Relaxed point defects in CaO (Pm-3m)

Each is one defect in a periodic cell, named by the atoms that it adds and removes. Nearby atoms may have rearranged, and its site needn't be the most stable one. Unless it was free, the lattice is the bulk crystal's, which may come from another functional.

One interstitial Na atom (Ca32NaO32, charge +1), relaxed in r2SCAN:
65
Lattice="5.8058 -5.8058 -5.8058 5.8058 5.8058 -5.8058 5.8058 -5.8058 5.8058" pbc="T T T"
Ca 11.183 -0.714 -8.713
O 13.02 -3.624 -7.266
O 10.204 -2.125 -7.278
O 7.259 -0.731 -7.256
O 10.158 0.725 -7.257
O 7.258 2.18 -7.255
Ca 5.826 -5.083 -5.808
Na 7.971 -5.082 -5.806
Ca 12.027 -5.081 -5.807
Ca 14.848 -3.592 -5.807
Ca 9.337 -3.424 -5.808
Ca 6.241 -2.177 -5.807
Ca 12.078 -2.142 -5.807
Ca 9.123 -0.681 -5.807
Ca 6.231 0.724 -5.807
Ca 9.123 2.129 -5.807
Ca 6.24 3.627 -5.807
O 7.227 -6.521 -4.371
O 10.092 -5.082 -4.397
O 7.228 -3.643 -4.372
O 7.259 -0.731 -4.358
O 4.364 0.724 -4.352
O 10.158 0.724 -4.357
O 7.259 2.18 -4.358
O 13.02 -6.539 -4.348
O 15.843 -5.081 -4.339
O 13.02 -3.624 -4.348
O 10.204 -2.125 -4.336
Ca 8.274 -7.983 -2.906
Ca 14.08 -7.987 -2.902
Ca 11.177 -6.535 -2.893
Ca 8.28 -5.082 -2.876
Ca 14.058 -5.081 -2.897
Ca 5.377 -3.643 -2.907
Ca 11.177 -3.629 -2.894
Ca 8.275 -2.18 -2.907
Ca 5.37 -0.729 -2.914
Ca 11.183 -0.714 -2.9
Ca 8.252 0.724 -2.912
Ca 5.37 2.176 -2.914
O 7.275 -6.529 -1.452
O 10.17 -5.081 -1.457
O 7.275 -3.633 -1.452
O 4.397 -2.232 -1.471
O 7.214 -0.734 -1.461
O 10.036 0.724 -1.469
O 13.033 -9.449 -1.435
O 10.156 -7.999 -1.449
O 10.156 -2.164 -1.449
O 4.286 0.724 -1.411
Ca 9.153 -6.526 -0.001
Ca 6.238 -5.081 -0.002
Ca 9.153 -3.637 -0.001
Ca 6.272 -2.214 -0.001
Ca 3.532 -0.932 -0.001
Ca 9.041 -0.764 -0.001
O 10.156 -7.999 1.446
O 7.275 -6.529 1.449
O 7.275 -3.634 1.449
O 10.156 -2.164 1.447
O 4.398 -2.232 1.469
Ca 8.274 -7.984 2.904
Ca 8.28 -5.081 2.874
Ca 5.378 -3.643 2.906
O 7.227 -6.52 4.369
